Relaxed structures: Fm-3m Li2S(111) on I4/mmm Ca4Sb2O(001)

5 cells of Li2S(111) on 3 of Ca4Sb2O(001), with [1-21] along [1-10]; the film is strained by −0.8% and −4.5% in the plane and +1.2% along its normal. The learned potential PET-MAD placed the film on the substrate, for up to three pairs of terminations. DFT then relaxed up to 6 Å on each side of the interface, with the rest of the substrate held and the rest of the film rigid, and the same atoms of each slab alone.

The interface (36 Ca, 60 Li, 9 O, 30 S and 18 Sb atoms), relaxed in r2SCAN+rVV10:
153
Lattice="4.679 4.679 0 -9.358 4.679 0 0 0 56" pbc="T T F"
Ca 0 0 7.09
Ca -4.679 4.679 7.09
Ca 0 4.679 7.09
Sb -2.343 2.341 7.326
Sb 2.336 2.341 7.326
Sb -2.343 7.02 7.326
Ca -4.678 2.338 9.617
Ca 0.001 2.338 9.617
Ca -7.02 4.676 9.616
O -4.679 4.677 9.559
Ca -2.341 4.676 9.616
O 0 4.677 9.559
Ca 2.338 4.676 9.616
Ca -4.678 7.017 9.617
O -4.679 9.356 9.559
Sb -2.34 2.34 11.883
Sb 2.34 2.339 11.883
Sb -2.34 7.018 11.883
Ca 0 0 12.305
Ca -4.679 4.679 12.305
Ca 0 4.679 12.305
Ca -2.34 2.34 15.059
Ca 2.34 2.339 15.059
Ca -2.34 7.018 15.059
Sb 0 0 15.482
Sb -4.679 4.679 15.482
Sb 0 4.679 15.482
Ca -4.679 2.34 17.746
O -2.34 2.34 17.746
Ca 0 2.339 17.746
O 2.34 2.339 17.746
Ca -7.019 4.679 17.746
Ca -2.34 4.679 17.746
Ca 2.339 4.679 17.746
Ca -4.679 7.018 17.746
O -2.34 7.018 17.746
Sb 0 0 20.01
Sb -4.679 4.679 20.01
Sb 0 4.679 20.01
Ca -2.34 2.34 20.432
Ca 2.34 2.339 20.432
Ca -2.34 7.018 20.432
Ca 0 0 23.186
Ca -4.679 4.679 23.186
Ca 0 4.679 23.186
Sb -2.34 2.34 23.608
Sb 2.34 2.339 23.608
Sb -2.34 7.018 23.608
Ca 0.01 2.347 25.842
Ca -2.33 4.688 25.844
Ca 2.342 4.675 25.836
Ca -0.003 7.018 25.837
O 0.001 0.002 25.939
Ca -7.019 4.684 25.925
O -4.676 4.679 25.948
O 0.008 4.686 25.851
Ca -4.673 7.019 25.925
Sb -2.33 2.347 28.023
Sb 2.328 2.349 28.174
Sb -2.329 7.005 28.18
Ca -0.123 0.103 28.49
Ca -4.579 4.556 28.48
Ca 0.028 4.7 28.469
Li -1.631 3.026 30.651
Li 2.323 3.858 30.767
Li -0.791 6.983 30.77
Li -7.755 5.081 31.049
Li -4.239 6.251 31.055
S 0.044 4.698 31.385
S -0.762 0.897 31.475
S -3.753 3.89 31.487
S -6.38 6.642 31.965
S -2.685 7.627 31.974
Li -3.058 1.596 32.322
Li 0.715 2.555 32.473
Li -2.093 5.367 32.48
Li -5.764 4.482 32.672
Li -4.848 8.244 32.667
Li -0.85 0.998 34.119
Li -3.652 3.801 34.119
Li 0.083 4.733 34.104
Li -6.451 6.629 34.279
Li -2.7 7.558 34.285
S -3.02 1.63 34.906
S 0.701 2.582 34.993
S -2.067 5.351 34.996
S -5.791 4.442 35.093
S -4.889 8.217 35.091
Li -1.44 3.21 35.868
Li 2.303 4.146 35.868
Li -7.991 5.082 35.868
Li -4.247 6.018 35.868
Li -0.504 6.954 35.868
Li -3.02 1.629 37.49
Li 0.723 2.564 37.49
Li -5.828 4.436 37.49
Li -2.084 5.372 37.49
Li -4.892 8.179 37.49
S -1.45 3.199 38.334
S 2.293 4.135 38.334
S -8.001 5.07 38.334
S -4.257 6.006 38.334
S -0.514 6.942 38.334
Li -0.816 1.027 39.175
Li -3.624 3.834 39.175
Li 0.119 4.77 39.175
Li -6.431 6.642 39.175
Li -2.688 7.578 39.175
Li -1.461 3.188 40.797
Li 2.283 4.124 40.797
Li -8.011 5.06 40.797
Li -4.268 5.996 40.797
Li -0.525 6.932 40.797
S -0.826 1.015 41.64
S -3.633 3.823 41.64
S 0.11 4.758 41.64
S -6.441 6.63 41.64
S -2.698 7.566 41.64
Li -3 1.651 42.482
Li 0.743 2.587 42.482
Li -5.807 4.458 42.482
Li -2.064 5.394 42.482
Li -4.871 8.201 42.482
Li -0.837 1.005 44.103
Li -3.644 3.812 44.103
Li 0.099 4.748 44.103
Li -6.452 6.62 44.103
Li -2.708 7.555 44.103
S -3.009 1.641 44.93
S 0.734 2.576 44.93
S -5.817 4.448 44.93
S -2.073 5.384 44.93
S -4.881 8.191 44.93
Li -1.439 3.211 45.78
Li 2.304 4.147 45.78
Li -7.989 5.083 45.78
Li -4.246 6.019 45.78
Li -0.503 6.954 45.78
Li -3.01 1.638 47.379
Li 0.733 2.574 47.379
Li -5.817 4.445 47.379
Li -2.074 5.381 47.379
Li -4.882 8.188 47.379
S -1.447 3.201 48.259
S 2.296 4.137 48.259
S -7.998 5.072 48.259
S -4.255 6.008 48.259
S -0.511 6.944 48.259
Li -0.815 1.028 48.971
Li -3.622 3.835 48.971
Li 0.121 4.771 48.971
Li -6.429 6.642 48.971
Li -2.686 7.578 48.971

The strained slab of Fm-3m Li2S(111) alone (60 Li and 30 S atoms), relaxed in r2SCAN+rVV10:
90
Lattice="4.679 4.679 0 -9.358 4.679 0 0 0 32" pbc="T T F"
Li -1.46 3.19 7.02
Li 2.283 4.126 7.022
Li -8.011 5.061 7.021
Li -4.267 5.999 7.023
Li -0.524 6.934 7.021
S -0.825 1.016 7.731
S -3.633 3.824 7.731
S 0.11 4.759 7.731
S -6.44 6.631 7.731
S -2.697 7.567 7.731
Li -3.006 1.647 8.603
Li 0.739 2.583 8.604
Li -5.811 4.453 8.602
Li -2.067 5.39 8.601
Li -4.876 8.198 8.601
Li -0.839 1.002 10.197
Li -3.646 3.811 10.202
Li 0.098 4.746 10.2
Li -6.454 6.617 10.201
Li -2.711 7.554 10.202
S -3.01 1.639 11.053
S 0.733 2.574 11.053
S -5.817 4.446 11.053
S -2.074 5.382 11.053
S -4.881 8.189 11.053
Li -1.437 3.212 11.877
Li 2.306 4.148 11.877
Li -7.988 5.084 11.877
Li -4.245 6.019 11.877
Li -0.501 6.955 11.877
Li -3.017 1.63 13.498
Li 0.726 2.566 13.498
Li -5.825 4.438 13.498
Li -2.082 5.373 13.498
Li -4.889 8.181 13.498
S -1.447 3.2 14.342
S 2.296 4.136 14.342
S -7.998 5.072 14.342
S -4.255 6.008 14.342
S -0.511 6.943 14.342
Li -0.813 1.028 15.184
Li -3.621 3.836 15.184
Li 0.122 4.772 15.184
Li -6.428 6.643 15.184
Li -2.685 7.579 15.184
Li -1.458 3.19 16.805
Li 2.285 4.126 16.805
Li -8.008 5.061 16.805
Li -4.265 5.997 16.805
Li -0.522 6.933 16.805
S -0.823 1.017 17.649
S -3.631 3.824 17.649
S 0.113 4.76 17.649
S -6.438 6.631 17.649
S -2.695 7.567 17.649
Li -2.997 1.652 18.49
Li 0.746 2.588 18.49
Li -5.804 4.46 18.49
Li -2.061 5.395 18.49
Li -4.869 8.203 18.49
Li -0.834 1.006 20.112
Li -3.641 3.814 20.112
Li 0.102 4.75 20.112
Li -6.449 6.621 20.112
Li -2.705 7.557 20.112
S -3.006 1.642 20.938
S 0.737 2.578 20.938
S -5.814 4.449 20.938
S -2.071 5.385 20.938
S -4.878 8.193 20.938
Li -1.436 3.213 21.788
Li 2.307 4.149 21.788
Li -7.987 5.084 21.788
Li -4.243 6.02 21.788
Li -0.5 6.956 21.788
Li -3.007 1.639 23.387
Li 0.736 2.575 23.387
Li -5.815 4.447 23.387
Li -2.071 5.383 23.387
Li -4.879 8.19 23.387
S -1.444 3.202 24.267
S 2.299 4.138 24.267
S -7.995 5.074 24.267
S -4.252 6.01 24.267
S -0.508 6.946 24.267
Li -0.812 1.029 24.98
Li -3.619 3.836 24.98
Li 0.124 4.772 24.98
Li -6.426 6.644 24.98
Li -2.683 7.58 24.98
